Relaxed structures: P213 RuSi(110) on Fm-3m Ar(110)

2 cells of RuSi(110) on 3 of Ar(110), with [1-10] along [1-1-2]; the film is strained by −4.6% and −4.6% in the plane and +4.0% along its normal. The learned potential PET-MAD placed the film on the substrate, for up to three pairs of terminations. DFT then relaxed up to 6 Å on each side of the interface, with the rest of the substrate held and the rest of the film rigid, and the same atoms of each slab alone.

The interface (30 Ar, 56 Ru and 56 Si atoms), relaxed in r2SCAN+rVV10:
142
Lattice="3.6603 5.1765 0 -7.3206 5.1765 0 0 0 57.6" pbc="T T F"
Ar -1.846 2.585 6.864
Ar 1.814 2.585 6.864
Ar -1.846 7.762 6.864
Ar -3.669 5.165 8.789
Ar -0.009 5.165 8.789
Ar 3.651 5.165 8.789
Ar -1.841 2.585 10.699
Ar 1.82 2.585 10.699
Ar -1.841 7.761 10.699
Ar 0 0 12.696
Ar -3.66 5.176 12.696
Ar 0 5.177 12.696
Ar -1.83 2.588 14.527
Ar 1.83 2.588 14.527
Ar -1.83 7.765 14.527
Ar 0 0 16.357
Ar -3.66 5.176 16.357
Ar 0 5.177 16.357
Ar -1.83 2.588 18.187
Ar 1.83 2.588 18.187
Ar -1.83 7.765 18.187
Ar 0.159 5.266 20.062
Ar -3.641 5.441 20.369
Ar -3.651 9.452 20.771
Ar -0.813 2.342 21.691
Ar -0.961 7.735 22.312
Ar -4.978 7.493 23.515
Ar -2.24 4.787 23.814
Ar 1.286 5.915 24.468
Ar -6.274 4.524 24.75
Si 0.023 2.876 27.262
Si -3.628 5.477 27.271
Si -1.49 7.025 27.742
Si 2.164 4.431 27.762
Ru -1.436 4.694 27.849
Ru -5.101 7.279 27.849
Ru 0.704 6.141 28.608
Ru -2.953 8.727 28.606
Ru -0.199 0.996 28.765
Ru -3.858 3.586 28.76
Si -1.724 2.803 29.412
Si -5.384 5.39 29.414
Ru 0.481 3.572 29.624
Ru -3.179 6.162 29.625
Si -0.911 5.395 30.139
Si -4.571 7.984 30.138
Si 1.879 5.426 30.585
Si -1.78 8.014 30.584
Si 0.36 1.854 31.206
Si -3.299 4.443 31.206
Ru 0.415 7.313 31.24
Ru -3.245 9.899 31.241
Ru -1.031 3.582 32.06
Ru -4.691 6.17 32.06
Ru 1.73 3.583 32.186
Ru -1.93 6.172 32.187
Ru -1.325 1.001 32.98
Ru -4.985 3.589 32.98
Si 0.145 5.397 33
Si -3.516 7.985 33
Si -2.71 2.832 33.577
Si -6.37 5.42 33.577
Si 0.039 2.842 34.082
Si -3.621 5.43 34.082
Si 2.236 4.477 34.653
Ru -1.43 4.738 34.673
Si -1.424 7.065 34.653
Ru -5.09 7.326 34.673
Ru 0.807 6.168 35.487
Ru -2.853 8.757 35.487
Ru -0.101 1.002 35.627
Ru -3.761 3.591 35.627
Ru 0.506 3.589 36.438
Ru -3.155 6.178 36.438
Si -1.686 2.809 36.458
Si -5.346 5.397 36.458
Si -0.88 5.42 37.036
Si -4.54 8.008 37.036
Si 1.869 5.43 37.541
Si -1.791 8.018 37.541
Si 0.406 1.889 38.112
Si -3.254 4.477 38.112
Ru 0.4 7.326 38.132
Ru -3.26 9.914 38.132
Ru -1.023 3.58 38.946
Ru -4.683 6.168 38.946
Ru 1.729 3.591 39.085
Ru -1.931 6.179 39.085
Ru -1.325 1.001 39.897
Ru -4.985 3.589 39.897
Si 0.145 5.397 39.917
Si -3.516 7.985 39.917
Si -2.71 2.832 40.494
Si -6.37 5.42 40.494
Si 0.039 2.842 41
Si -3.621 5.43 41
Si 2.236 4.477 41.57
Ru -1.43 4.738 41.59
Si -1.424 7.065 41.57
Ru -5.09 7.326 41.59
Ru 0.807 6.168 42.405
Ru -2.853 8.757 42.405
Ru -0.101 1.002 42.544
Ru -3.761 3.591 42.544
Si -1.686 2.809 43.376
Ru 0.506 3.589 43.356
Si -5.346 5.397 43.376
Ru -3.155 6.178 43.356
Si -0.88 5.42 43.953
Si -4.54 8.008 43.953
Si 1.869 5.43 44.458
Si -1.791 8.018 44.458
Si 0.406 1.889 45.029
Si -3.254 4.477 45.029
Ru 0.4 7.326 45.049
Ru -3.26 9.914 45.049
Ru -1.031 3.596 45.839
Ru -4.692 6.184 45.839
Ru 1.724 3.605 45.996
Ru -1.936 6.193 45.996
Ru -1.297 1.008 46.788
Ru -4.957 3.596 46.788
Si 0.162 5.434 46.823
Si -3.499 8.022 46.823
Si -2.722 2.818 47.423
Si -6.383 5.407 47.423
Si 0.05 2.875 47.874
Si -3.611 5.463 47.874
Ru -1.438 4.738 48.423
Ru -5.098 7.326 48.423
Si 2.238 4.514 48.588
Si -1.423 7.102 48.588
Ru 0.763 6.225 49.258
Ru -2.897 8.813 49.258
Ru -0.106 1.107 49.436
Ru -3.767 3.695 49.436
Si -1.658 2.859 50.178
Ru 0.572 3.62 50.199
Si -5.318 5.447 50.178
Ru -3.089 6.208 50.199
Si -0.917 5.384 50.74
Si -4.577 7.972 50.74

The strained slab of P213 RuSi(110) alone (56 Ru and 56 Si atoms), relaxed in r2SCAN+rVV10:
112
Lattice="3.6603 5.1765 0 -7.3206 5.1765 0 0 0 38.4" pbc="T T F"
Si 0.021 2.882 7.449
Si -3.64 5.47 7.449
Si 2.159 4.434 7.932
Si -1.501 7.022 7.932
Ru -1.445 4.692 8.03
Ru -5.106 7.28 8.03
Ru 0.698 6.14 8.79
Ru -2.963 8.728 8.79
Ru -0.206 0.997 8.945
Ru -3.867 3.585 8.945
Si -1.731 2.803 9.595
Si -5.392 5.391 9.595
Ru 0.473 3.573 9.807
Ru -3.187 6.161 9.807
Si -0.918 5.395 10.321
Si -4.578 7.984 10.321
Si 1.872 5.425 10.767
Si -1.788 8.014 10.767
Si 0.351 1.854 11.386
Si -3.309 4.442 11.386
Ru 0.408 7.311 11.424
Ru -3.252 9.899 11.424
Ru -1.039 3.579 12.244
Ru -4.699 6.167 12.244
Ru 1.722 3.581 12.367
Ru -1.938 6.169 12.367
Ru -1.335 0.998 13.164
Ru -4.995 3.587 13.164
Si 0.134 5.394 13.184
Si -3.526 7.982 13.184
Si -2.72 2.829 13.761
Si -6.38 5.417 13.761
Si 0.029 2.839 14.266
Si -3.632 5.427 14.266
Si 2.226 4.474 14.837
Si -1.434 7.062 14.837
Ru -1.44 4.735 14.857
Ru -5.1 7.323 14.857
Ru 0.797 6.166 15.671
Ru -2.863 8.754 15.671
Ru -0.111 1 15.81
Ru -3.771 3.588 15.81
Si -1.696 2.806 16.642
Ru 0.496 3.587 16.622
Si -5.356 5.394 16.642
Ru -3.165 6.175 16.622
Si -0.89 5.417 17.22
Si -4.55 8.006 17.22
Si 1.859 5.427 17.725
Si -1.801 8.016 17.725
Si 0.396 1.886 18.296
Si -3.265 4.474 18.296
Ru 0.39 7.323 18.316
Ru -3.27 9.911 18.316
Ru -1.033 3.577 19.13
Ru -4.693 6.165 19.13
Ru 1.719 3.588 19.269
Ru -1.941 6.176 19.269
Ru -1.335 0.998 20.081
Ru -4.995 3.587 20.081
Si 0.134 5.394 20.101
Si -3.526 7.982 20.101
Si -2.72 2.829 20.678
Si -6.38 5.417 20.678
Si 0.029 2.839 21.183
Si -3.632 5.427 21.183
Si 2.226 4.474 21.754
Ru -1.44 4.735 21.774
Si -1.434 7.062 21.754
Ru -5.1 7.323 21.774
Ru 0.797 6.166 22.588
Ru -2.863 8.754 22.588
Ru -0.111 1 22.728
Ru -3.771 3.588 22.728
Ru 0.496 3.587 23.54
Ru -3.165 6.175 23.54
Si -1.696 2.806 23.559
Si -5.356 5.394 23.559
Si -0.89 5.417 24.137
Si -4.55 8.006 24.137
Si 1.859 5.427 24.642
Si -1.801 8.016 24.642
Si 0.396 1.886 25.213
Si -3.265 4.474 25.213
Ru 0.39 7.323 25.233
Ru -3.27 9.911 25.233
Ru -1.041 3.593 26.022
Ru -4.702 6.181 26.022
Ru 1.714 3.602 26.18
Ru -1.946 6.191 26.18
Ru -1.307 1.005 26.972
Ru -4.967 3.593 26.972
Si 0.151 5.431 27.007
Si -3.509 8.019 27.007
Si -2.732 2.816 27.607
Si -6.393 5.404 27.607
Si 0.04 2.872 28.058
Si -3.621 5.461 28.058
Ru -1.448 4.735 28.607
Ru -5.108 7.324 28.607
Si 2.227 4.511 28.772
Si -1.433 7.099 28.772
Ru 0.753 6.222 29.442
Ru -2.908 8.81 29.442
Ru -0.116 1.104 29.62
Ru -3.777 3.693 29.62
Si -1.668 2.856 30.362
Ru 0.561 3.618 30.383
Si -5.328 5.444 30.362
Ru -3.099 6.206 30.383
Si -0.927 5.381 30.924
Si -4.587 7.97 30.924
